Relaxed structures from a DFT study of a Ge dangling bond (backed by two Ge and one O) near the interface of GeO2 on Ge(001)

They can include metastable forms and reference structures, such as a clean host or a free molecule. Learned potentials proposed many of the starting structures, and made any amorphous part.

A periodic cell (Ge248H11O126, net moment 1 μB), relaxed in HSE06:
385
Lattice="11.3532 11.3532 0 -11.3532 11.3532 0 0.4811 -0.3806 28.5721" pbc="T T T"
H -7.028 9.308 0.065
H 4.335 9.301 0.065
O -6.342 16.194 0.141
O 5.001 16.2 0.139
O -5.55 11.897 0.57
O 5.809 11.889 0.572
O -2.775 8.24 0.809
O 3.156 14.184 0.846
O -2.767 19.596 0.814
O -8.194 14.185 0.851
H -0.196 5.438 1.023
H -0.19 16.791 1.034
Ge 2.022 7.422 1.292
Ge -1.589 9.477 1.321
Ge -4.154 12.712 1.316
Ge 7.2 12.706 1.322
Ge 2.021 18.779 1.294
Ge -1.582 20.829 1.34
Ge -1.169 4.372 1.534
Ge -7.497 9.17 1.498
Ge 3.859 9.166 1.496
Ge -9.384 13.009 1.456
Ge 1.971 13.003 1.451
Ge -7.078 15.386 1.528
Ge 4.271 15.385 1.526
Ge -1.166 15.723 1.531
Ge -3.901 7.118 1.658
Ge -3.895 18.472 1.659
Ge 0.193 8.39 2.666
Ge -8.305 11.177 2.721
Ge -2.75 11.196 2.656
Ge 3.051 11.174 2.718
Ge 8.604 11.195 2.667
Ge 0.195 19.738 2.678
Ge 0.171 2.754 2.76
Ge 2.935 5.639 2.763
Ge -5.448 14.132 2.837
Ge 0.171 14.102 2.755
Ge 5.903 14.132 2.835
Ge 2.933 16.991 2.761
Ge -5.619 8.361 2.861
Ge 5.737 8.36 2.863
Ge -2.617 5.595 3.029
Ge -2.615 16.945 3.028
Ge -1.284 12.615 4.09
Ge 10.071 12.618 4.095
Ge 1.542 4.198 4.198
Ge -9.835 9.877 4.158
Ge -4.169 9.868 4.173
Ge 1.517 9.877 4.152
Ge 7.184 9.865 4.178
Ge -6.866 12.604 4.169
Ge 4.487 12.603 4.167
Ge 1.54 15.548 4.196
Ge -4.099 4.162 4.314
Ge 4.397 6.912 4.279
Ge -1.142 7.042 4.271
Ge -4.098 15.515 4.315
Ge 4.395 18.265 4.278
Ge -1.142 18.388 4.277
Ge -8.336 14.081 5.538
Ge 3.016 14.079 5.536
Ge -2.644 2.691 5.607
Ge -8.393 8.423 5.589
Ge 2.959 8.424 5.585
Ge -2.681 8.459 5.571
Ge 0.108 11.256 5.596
Ge -2.642 14.042 5.606
Ge -2.681 19.809 5.574
Ge 0.109 22.61 5.599
Ge 0.197 5.586 5.694
Ge -5.499 11.254 5.671
Ge 5.851 11.254 5.673
Ge -5.541 16.899 5.711
Ge 0.199 16.932 5.697
Ge 5.812 16.899 5.71
Ge -1.252 4.141 7.036
Ge -4.084 7.025 7.009
Ge -6.953 9.82 7.024
Ge -1.293 9.85 7.044
Ge 4.396 9.821 7.024
Ge 10.06 9.848 7.045
Ge -9.786 12.688 6.969
Ge 1.566 12.688 6.968
Ge -1.252 15.488 7.039
Ge -4.085 18.377 7.013
Ge 1.604 7.009 7.078
Ge -4.066 12.665 7.062
Ge 7.286 12.666 7.061
Ge -6.96 15.458 7.065
Ge 4.392 15.458 7.063
Ge 1.606 18.359 7.079
Ge 0.181 2.733 8.446
Ge -2.685 5.587 8.416
Ge -5.509 8.417 8.447
Ge 5.84 8.417 8.446
Ge -8.378 11.265 8.401
Ge 2.972 11.265 8.402
Ge 0.181 14.082 8.45
Ge -2.685 16.937 8.418
Ge 3.005 5.564 8.486
Ge 0.138 8.418 8.452
Ge -2.675 11.255 8.504
Ge 8.675 11.255 8.501
Ge -5.507 14.07 8.467
Ge 5.843 14.071 8.465
Ge 3.008 16.916 8.489
Ge 0.138 19.767 8.45
Ge -4.097 4.184 9.838
Ge -9.771 9.839 9.829
Ge 1.578 9.845 9.836
Ge -6.962 12.657 9.847
Ge 4.388 12.658 9.847
Ge -4.096 15.536 9.843
Ge -1.23 1.326 9.883
Ge 1.578 4.141 9.898
Ge -6.904 6.989 9.879
Ge -1.281 6.986 9.864
Ge 4.442 6.99 9.879
Ge -4.114 9.832 9.899
Ge 7.234 9.833 9.896
Ge -1.228 12.676 9.891
Ge 1.577 15.495 9.898
Ge -1.282 18.337 9.864
Ge -2.658 2.795 11.246
Ge 0.192 -0.12 11.275
Ge 3.017 2.717 11.313
Ge -5.508 5.555 11.301
Ge 0.139 5.572 11.283
Ge 5.837 5.555 11.298
Ge -8.338 8.44 11.254
Ge -2.688 8.402 11.308
Ge 3.011 8.444 11.258
Ge 8.658 8.4 11.302
Ge -5.577 11.246 11.286
Ge 0.193 11.236 11.294
Ge 5.773 11.247 11.284
Ge -2.652 14.149 11.252
Ge 3.015 14.074 11.313
Ge 0.14 16.926 11.286
Ge 1.588 7.01 12.633
Ge -4.148 12.75 12.575
Ge 7.201 12.752 12.573
Ge 1.593 18.364 12.632
Ge 1.624 1.252 12.719
Ge -1.254 4.165 12.739
Ge 4.425 4.151 12.742
Ge -4.116 6.977 12.724
Ge 7.221 6.982 12.718
Ge -1.222 9.813 12.698
Ge 10.128 9.816 12.678
Ge 1.623 12.624 12.734
Ge -1.252 15.523 12.747
Ge 4.423 15.505 12.738
Ge -6.977 9.84 12.76
Ge 4.372 9.846 12.762
Ge -2.726 11.332 13.903
Ge 8.625 11.326 13.89
Ge 0.215 2.689 14.08
Ge 2.961 5.607 14.087
Ge -5.569 8.38 14.139
Ge 0.237 8.383 14.128
Ge 5.771 8.381 14.144
Ge -5.495 14.069 14.147
Ge 0.221 14.068 14.11
Ge 5.852 14.073 14.145
Ge -2.695 16.958 14.146
Ge 2.967 16.964 14.09
Ge 0.233 19.747 14.106
Ge -2.68 5.604 14.156
Ge -8.367 11.231 14.276
Ge 2.988 11.245 14.28
Ge -4.055 9.877 15.318
Ge 7.291 9.883 15.311
Ge -1.286 12.627 15.384
Ge 10.063 12.614 15.374
Ge 1.613 4.127 15.488
Ge 1.621 15.518 15.531
Ge -1.196 18.343 15.516
Ge -4.095 4.168 15.558
Ge -1.183 6.973 15.552
Ge 4.264 7.034 15.611
Ge -6.839 12.615 15.639
Ge 4.513 12.629 15.65
Ge -4.094 15.526 15.562
Ge 4.285 18.381 15.602
Ge 1.551 9.78 15.72
Ge 1.544 21.119 15.718
Ge 9.154 8.957 16.539
Ge -2.195 8.955 16.56
Ge -0.466 10.778 16.722
Ge 10.885 10.775 16.721
Ge -2.41 2.892 16.785
Ge -2.394 14.27 16.797
Ge 3.329 3.034 16.896
Ge -0.014 5.274 16.886
Ge 5.628 5.46 16.866
Ge -5.363 11.118 16.912
Ge 6.013 11.144 16.907
Ge 3.336 14.407 16.914
Ge 5.644 16.815 16.875
Ge 0.001 16.726 16.983
O -1.261 4.104 17.314
Ge 2.943 8.4 17.277
O -1.239 15.503 17.29
Ge 2.923 19.698 17.259
O 4.486 4.249 17.487
O 4.505 15.609 17.512
H -4.482 11.958 17.837
H 6.911 11.987 17.812
H 0.589 5.641 18.222
O -4.954 6.418 18.169
O 6.373 6.406 18.172
O -2.932 8.804 18.172
O 8.441 8.755 18.158
O -2.885 13.528 18.328
O 8.46 13.52 18.329
O 2.566 2.433 18.372
Ge -6.699 9.695 18.388
Ge 4.699 9.72 18.392
O -0.507 11.48 18.361
O 10.834 11.47 18.366
O 2.557 13.806 18.383
O 2.057 18.628 18.474
O 2.084 7.424 18.557
O -0.679 7.477 19.349
O -7.423 11.045 19.27
O 3.957 11.059 19.274
O -0.685 18.683 19.308
O 1.107 20.925 19.508
O -5.852 8.717 19.606
O 5.526 8.722 19.607
O -4.612 15.252 19.567
O 6.743 15.256 19.566
Ge -2.129 19.648 19.637
Ge -4.993 7.207 19.727
Ge 6.356 7.196 19.729
Ge -2.155 8.384 19.668
O 1.11 9.691 19.722
Ge 0.954 19.202 19.722
Ge 0.96 7.959 19.798
Ge -3.112 14.37 19.828
Ge 8.243 14.372 19.825
Ge 11.146 10.669 19.873
Ge -0.259 10.759 19.918
Ge 2.629 2.948 20.033
Ge 2.614 14.306 20.049
O -1.725 3.995 20.203
O -1.72 15.341 20.185
O 3.844 4.17 20.26
O 3.846 15.508 20.287
O 1.111 3.702 20.395
O 7.96 7.414 20.425
O -3.401 7.461 20.438
O 1.112 15.092 20.423
O 9.796 9.72 20.479
O -1.635 9.833 20.5
Ge -5.856 15.755 20.707
Ge 5.502 15.76 20.707
O -5.721 6.13 20.908
O 5.63 6.125 20.917
Ge -7.37 11.569 20.918
Ge 3.972 11.577 20.924
O 0.346 0.496 20.987
O 0.185 12.031 20.98
O -8.422 12.94 21.07
O 2.879 12.918 21.062
O 8.019 13.259 21.144
O -3.323 13.261 21.151
Ge -0.373 3.824 21.288
O -5.74 12.027 21.334
O 5.591 12.06 21.35
Ge -0.385 15.222 21.296
O 1.234 18.879 21.415
O 1.244 7.484 21.45
O -7.842 10.233 21.919
O 3.516 10.233 21.92
Ge -4.786 13.258 22.104
Ge 6.566 13.277 22.111
O -0.44 16.737 22.106
O -0.396 5.293 22.18
O -5.49 14.858 22.159
O 5.88 14.884 22.169
O -0.633 2.587 22.474
Ge -0.006 0.976 22.621
O -5.677 8.398 22.584
O 5.684 8.401 22.582
O -0.638 14.064 22.562
Ge -0.08 12.422 22.655
Ge 0.44 6.67 22.781
Ge 0.434 18.066 22.756
Ge -6.921 9.493 23.192
Ge 4.441 9.496 23.193
O 10.186 11.221 23.24
O -1.248 11.316 23.263
O -0.907 7.497 23.581
O 3.416 14.212 23.642
O -0.895 18.886 23.593
O 1.374 0.97 23.684
O 3.405 2.909 23.654
O -3.654 6.406 23.694
O 1.316 12.342 23.696
O -4.379 12.886 23.738
O 6.973 12.903 23.744
O -3.641 17.768 23.686
Ge -5.24 7.16 23.765
Ge 6.125 7.166 23.764
O 1.722 17.621 23.848
O 1.724 6.262 23.893
O 4.683 6.141 23.972
H 3.928 14.924 24.035
O 4.671 17.489 23.962
H 3.932 3.595 24.074
O -8.107 8.62 24.125
O 3.256 8.622 24.124
O -6.296 10.811 24.148
O 5.064 10.814 24.15
Ge 3.189 18.284 24.547
Ge 2.113 2.252 24.607
Ge -2.122 6.701 24.59
Ge 3.202 6.936 24.559
O -3.411 10.377 24.619
O 7.952 10.392 24.579
Ge -4.776 11.462 24.649
Ge 6.585 11.469 24.644
Ge 2.115 13.595 24.61
Ge -2.109 18.062 24.582
O 0.929 3.499 24.869
Ge -1.805 11.061 24.902
Ge 9.561 11.065 24.866
O 0.995 14.891 24.909
O -1.334 5.238 25.134
O -1.308 16.593 25.095
O -5.318 8.212 25.168
O 6.055 8.219 25.166
O -0.877 9.767 25.589
H 9.557 12.367 25.642
O 10.417 9.781 25.654
H -1.815 12.321 25.742
Ge -0.13 4.296 25.981
O -2.628 7.622 26
O 2.804 12.875 26.039
Ge -0.123 15.661 25.981
O -2.62 18.95 26.009
O -8.55 12.915 26.051
O 3.089 6.698 26.287
O -4.928 12.021 26.295
O 6.445 12.014 26.296
O 3.071 18.029 26.271
Ge -4.259 8.003 26.519
Ge 7.104 7.997 26.522
O 1.696 10.207 26.479
O -9.686 10.263 26.451
O -0.983 3.008 26.811
O -0.983 14.368 26.796
O 0.484 7.736 26.942
Ge 0.188 9.446 26.903
O 0.502 19.121 26.93
Ge 0.186 20.826 26.918
Ge -8.693 11.532 27.083
Ge 2.669 11.503 27.085
O 0.864 5.098 27.183
O 0.825 16.481 27.207
O -4.946 6.601 27.283
O 6.403 6.604 27.288
Ge 1.744 6.611 27.427
O -7.158 10.778 27.447
O 4.212 10.77 27.447
Ge 1.738 17.977 27.429
O -4.462 9.445 27.48
O 6.909 9.441 27.482
Ge -5.42 10.927 27.549
Ge 5.949 10.921 27.548
O -3.252 4.331 27.684
O -3.244 15.695 27.677
Ge -2.003 3.221 28.226
Ge -1.998 14.58 28.218
Ge -4.409 5.411 28.445
O -0.519 9.909 28.434
Ge -4.404 16.766 28.445
O -9.553 12.006 28.523
O 1.806 11.991 28.519
O -0.482 21.27 28.472
O -2.739 13.014 28.55
O 8.616 13.005 28.557

A periodic cell (Ge248H11O126, charge -1), relaxed in HSE06:
385
Lattice="11.3532 11.3532 0 -11.3532 11.3532 0 0.4811 -0.3806 28.5721" pbc="T T T"
H -7.023 9.305 0.067
H 4.331 9.306 0.066
O -6.344 16.194 0.138
O 5.009 16.193 0.141
O -5.544 11.892 0.573
O 5.809 11.895 0.565
O -2.771 8.241 0.813
O -8.195 14.185 0.848
O 3.158 14.184 0.847
O -2.772 19.594 0.811
H -0.192 5.438 1.031
H -0.192 16.791 1.031
Ge 2.023 7.426 1.295
Ge -1.586 9.477 1.333
Ge -4.151 12.711 1.32
Ge 7.2 12.71 1.319
Ge 2.022 18.778 1.294
Ge -1.587 20.83 1.33
Ge -1.167 4.371 1.537
Ge -7.495 9.169 1.499
Ge 3.86 9.17 1.498
Ge -9.383 13.007 1.455
Ge 1.971 13.005 1.454
Ge -7.078 15.386 1.528
Ge 4.274 15.384 1.529
Ge -1.167 15.724 1.534
Ge -3.897 7.119 1.663
Ge -3.897 18.471 1.661
Ge 0.194 8.389 2.674
Ge -8.304 11.175 2.722
Ge -2.749 11.196 2.663
Ge 3.05 11.176 2.721
Ge 8.603 11.195 2.662
Ge 0.193 19.74 2.672
Ge 0.172 2.751 2.761
Ge 2.935 5.639 2.762
Ge -5.448 14.132 2.837
Ge 0.172 14.103 2.759
Ge 5.904 14.13 2.837
Ge 2.934 16.991 2.763
Ge -5.618 8.361 2.865
Ge 5.736 8.361 2.864
Ge -2.615 5.593 3.033
Ge -2.616 16.945 3.03
Ge -1.283 12.617 4.096
Ge 10.07 12.615 4.095
Ge 1.543 4.196 4.199
Ge -9.836 9.876 4.157
Ge -4.169 9.867 4.178
Ge 1.518 9.878 4.157
Ge 7.185 9.865 4.178
Ge -6.865 12.603 4.17
Ge 4.487 12.603 4.171
Ge 1.541 15.548 4.199
Ge -4.1 4.16 4.317
Ge 4.397 6.912 4.281
Ge -1.14 7.039 4.277
Ge -4.098 15.514 4.317
Ge 4.395 18.264 4.281
Ge -1.141 18.39 4.277
Ge -8.335 14.08 5.54
Ge 3.015 14.08 5.541
Ge -2.645 2.687 5.608
Ge -8.395 8.421 5.59
Ge 2.96 8.424 5.59
Ge -2.681 8.458 5.576
Ge 0.109 11.257 5.601
Ge -2.642 14.043 5.61
Ge -2.681 19.809 5.576
Ge 0.107 22.606 5.601
Ge 0.201 5.583 5.699
Ge -5.5 11.254 5.675
Ge 5.852 11.252 5.675
Ge -5.54 16.898 5.714
Ge 0.198 16.933 5.699
Ge 5.81 16.897 5.714
Ge -1.252 4.136 7.035
Ge -4.085 7.023 7.012
Ge -6.954 9.819 7.025
Ge -1.293 9.85 7.048
Ge 4.398 9.819 7.028
Ge -9.786 12.686 6.969
Ge 1.565 12.689 6.974
Ge -1.252 15.489 7.044
Ge -4.083 18.375 7.017
Ge -1.293 21.198 7.049
Ge 1.608 7.008 7.084
Ge -4.065 12.665 7.066
Ge 7.285 12.662 7.066
Ge -6.958 15.457 7.068
Ge 4.39 15.457 7.069
Ge 1.605 18.358 7.083
Ge 0.178 2.729 8.446
Ge -2.685 5.582 8.415
Ge -5.513 8.414 8.449
Ge -8.38 11.262 8.402
Ge 2.973 11.265 8.405
Ge -2.683 16.937 8.425
Ge 3.013 5.564 8.493
Ge 0.14 8.418 8.455
Ge 5.843 8.415 8.451
Ge 8.675 11.25 8.507
Ge -2.673 11.257 8.509
Ge -5.505 14.071 8.472
Ge 0.181 14.084 8.457
Ge 5.841 14.067 8.47
Ge 3.004 16.914 8.495
Ge 0.136 19.762 8.457
Ge -4.098 4.182 9.84
Ge -9.771 9.836 9.832
Ge 1.579 9.846 9.839
Ge -6.962 12.654 9.845
Ge -1.229 1.32 9.887
Ge 1.576 4.14 9.893
Ge -6.908 6.988 9.885
Ge -1.283 6.983 9.861
Ge 4.454 6.986 9.89
Ge -4.117 9.831 9.898
Ge 7.238 9.825 9.906
Ge -1.23 12.678 9.9
Ge 4.384 12.658 9.854
Ge -4.092 15.534 9.851
Ge 1.573 15.496 9.911
Ge -1.279 18.332 9.876
Ge -2.661 2.789 11.246
Ge 0.189 -0.13 11.281
Ge 3.012 2.717 11.306
Ge 0.138 5.57 11.28
Ge 5.859 5.559 11.316
Ge -8.348 8.433 11.263
Ge -2.692 8.395 11.303
Ge 3.015 8.443 11.258
Ge 8.66 8.391 11.317
Ge -5.578 11.244 11.285
Ge 0.2 11.242 11.299
Ge 5.772 11.244 11.285
Ge 3.011 14.072 11.324
Ge -2.646 14.156 11.267
Ge 0.138 16.923 11.307
Ge 5.839 16.9 11.302
Ge 1.59 7.008 12.629
Ge 7.197 12.748 12.577
Ge -4.151 12.751 12.572
Ge 1.624 1.252 12.713
Ge -1.257 4.163 12.735
Ge 4.421 4.15 12.729
Ge -4.125 6.974 12.72
Ge -1.223 9.808 12.683
Ge 10.138 9.799 12.693
Ge 4.413 15.511 12.749
Ge 1.59 18.364 12.655
Ge 7.259 6.959 12.759
Ge -6.979 9.838 12.758
Ge 4.374 9.841 12.766
Ge 1.611 12.637 12.754
Ge -1.253 15.522 12.778
Ge -2.724 11.325 13.888
Ge 8.622 11.315 13.881
Ge 0.212 2.685 14.074
Ge 2.966 5.607 14.083
Ge -5.581 8.371 14.141
Ge 0.233 8.382 14.117
Ge 5.784 8.379 14.14
Ge -5.507 14.075 14.138
Ge 0.248 14.099 14.148
Ge 5.839 14.065 14.144
Ge 2.935 16.932 14.113
Ge 0.202 19.709 14.145
Ge -2.688 5.599 14.15
Ge -2.63 16.984 14.224
Ge -8.369 11.234 14.272
Ge 2.996 11.25 14.277
Ge -4.055 9.871 15.3
Ge 7.317 9.861 15.316
Ge -1.289 12.623 15.361
Ge 10.06 12.605 15.361
Ge 1.614 4.125 15.478
Ge -1.187 6.971 15.538
Ge -4.098 15.514 15.547
Ge -4.106 4.166 15.552
Ge 4.275 7.032 15.607
Ge -6.842 12.619 15.634
Ge 1.503 15.636 15.619
Ge 4.261 18.377 15.6
Ge 1.55 9.78 15.707
Ge 4.497 12.639 15.667
Ge -1.04 18.224 15.672
Ge 1.533 21.13 15.697
Ge 9.181 8.884 16.518
Ge -2.194 8.956 16.547
Ge -0.468 10.782 16.702
Ge 10.866 10.757 16.704
Ge -2.412 2.888 16.768
Ge -2.444 14.214 16.791
Ge 3.325 3.039 16.899
Ge -0.017 5.272 16.87
Ge 5.637 5.452 16.863
Ge -5.349 11.124 16.894
Ge 6.022 11.14 16.886
Ge 3.284 14.45 16.874
Ge 5.63 16.815 16.868
O -1.345 15.476 17.243
O -1.265 4.103 17.299
Ge 2.941 8.398 17.262
Ge 2.919 19.74 17.25
O 4.478 4.256 17.493
O 4.508 15.597 17.502
Ge 0.011 16.642 17.481
H -4.465 11.966 17.812
H 6.907 11.973 17.812
O 8.425 8.803 18.143
H 0.583 5.645 18.207
O -4.951 6.406 18.168
O 6.381 6.398 18.175
O -2.929 8.799 18.161
O -0.507 11.491 18.342
O 10.855 11.494 18.335
O -2.916 13.473 18.34
O 8.466 13.515 18.317
O 2.54 2.459 18.377
Ge -6.679 9.704 18.371
Ge 4.696 9.724 18.366
O 2.555 13.819 18.373
O 2.051 18.747 18.518
O 2.091 7.422 18.556
O -0.672 7.479 19.347
O -7.39 11.06 19.262
O 3.959 11.061 19.259
O -0.705 18.818 19.385
O -5.846 8.716 19.594
O 5.492 8.717 19.596
O -4.595 15.249 19.575
O 6.756 15.251 19.562
Ge -2.172 19.756 19.649
Ge -4.987 7.207 19.718
Ge 6.352 7.209 19.72
Ge -2.149 8.388 19.656
O 1.115 9.702 19.69
O 1.101 21.027 19.669
Ge 0.967 7.971 19.787
Ge -3.102 14.35 19.823
Ge 8.255 14.365 19.812
Ge 0.947 19.295 19.772
Ge -0.254 10.768 19.895
Ge 11.1 10.759 19.883
Ge 2.626 2.954 20.042
Ge 2.631 14.307 20.035
O -1.709 3.984 20.185
O -1.693 15.308 20.168
O 3.861 4.156 20.269
O 3.858 15.516 20.282
O -3.395 7.468 20.432
O 7.939 7.484 20.433
O 1.133 3.734 20.451
O -1.627 9.84 20.483
O 9.712 9.856 20.473
O 1.136 15.076 20.466
Ge -5.84 15.76 20.706
Ge 5.515 15.759 20.7
O -5.7 6.129 20.911
O 5.643 6.129 20.915
Ge -7.365 11.574 20.91
Ge 3.988 11.574 20.907
O 0.221 0.656 20.965
O 0.199 12.03 20.97
O -8.444 12.924 21.058
O 2.911 12.924 21.056
O 8.038 13.259 21.141
O -3.315 13.269 21.172
Ge -0.378 3.861 21.298
O -5.745 12.047 21.349
O 5.611 12.04 21.345
Ge -0.376 15.207 21.304
O 1.254 18.869 21.439
O 1.246 7.535 21.455
O -7.833 10.237 21.913
O 3.519 10.238 21.912
O -0.43 5.367 22.127
Ge -4.783 13.274 22.114
Ge 6.579 13.268 22.098
O -0.443 16.719 22.121
O -5.479 14.877 22.17
O 5.887 14.872 22.159
O -0.64 2.685 22.548
Ge -0.061 1.05 22.634
O -5.672 8.401 22.583
O 5.681 8.402 22.581
Ge -0.067 12.41 22.645
O -0.646 14.046 22.567
Ge 0.434 6.706 22.771
Ge 0.433 18.055 22.758
Ge -6.919 9.495 23.188
Ge 4.436 9.498 23.185
O 10.137 11.286 23.248
O -1.217 11.286 23.257
O 3.412 2.88 23.642
O -0.904 7.525 23.597
O 3.418 14.228 23.644
O -0.901 18.878 23.59
O 1.332 0.989 23.682
O -3.651 6.409 23.694
O 1.332 12.343 23.685
O 6.983 12.892 23.735
O -3.649 17.763 23.69
Ge -5.238 7.16 23.761
Ge 6.118 7.163 23.759
O -4.387 12.898 23.751
O 1.716 6.27 23.876
O 1.713 17.617 23.868
H 3.924 3.589 24.042
O 4.673 6.141 23.964
H 3.926 14.943 24.038
O 4.671 17.491 23.962
O -8.107 8.62 24.116
O 3.251 8.625 24.119
O 5.061 10.811 24.15
O -6.298 10.807 24.155
Ge 3.187 18.285 24.545
Ge 2.112 2.248 24.602
Ge -2.118 6.707 24.588
Ge 3.192 6.938 24.55
O -3.411 10.385 24.602
O 7.947 10.384 24.6
Ge -4.778 11.466 24.649
Ge 6.582 11.468 24.64
Ge 2.116 13.601 24.603
Ge -2.114 18.061 24.582
O 0.973 3.529 24.897
Ge -1.805 11.068 24.889
Ge 9.553 11.068 24.882
O 0.982 14.885 24.9
O -1.32 5.241 25.114
O -1.318 16.595 25.11
O -5.314 8.209 25.167
O 6.044 8.212 25.165
O -0.907 9.778 25.62
O 10.452 9.779 25.614
H -1.818 12.344 25.704
H 9.543 12.345 25.697
Ge -0.124 4.307 25.983
O -2.628 7.61 26.008
O -8.55 12.891 26.037
O 2.805 12.89 26.038
Ge -0.124 15.66 25.98
O -2.624 18.964 26.002
O 3.078 6.694 26.277
O -4.922 12.017 26.299
O 6.435 12.02 26.29
O 3.075 18.041 26.272
Ge -4.26 7.997 26.521
Ge 7.099 7.999 26.518
O -9.671 10.234 26.468
O 1.681 10.233 26.466
O -0.981 3.016 26.805
O -0.982 14.368 26.8
O 0.49 7.755 26.938
Ge 0.184 9.462 26.911
O 0.491 19.108 26.936
Ge 0.185 20.815 26.909
Ge -8.69 11.52 27.084
Ge 2.666 11.517 27.082
O 0.843 5.119 27.199
O 0.837 16.473 27.201
O -4.951 6.601 27.289
O 6.406 6.603 27.286
Ge 1.741 6.623 27.43
O 4.205 10.775 27.445
Ge 1.741 17.974 27.428
O -4.457 9.441 27.479
O 6.9 9.444 27.475
O -7.152 10.777 27.452
Ge 5.942 10.926 27.543
Ge -5.415 10.923 27.552
O -3.244 4.34 27.682
O -3.245 15.692 27.679
Ge -1.997 3.226 28.225
Ge -1.997 14.579 28.221
Ge -4.405 5.412 28.45
Ge -4.404 16.766 28.447
O -0.507 21.268 28.45
O -0.505 9.916 28.453
O -9.552 12.006 28.519
O 1.804 12.001 28.518
O -2.738 13.013 28.552
O 8.617 13.012 28.553
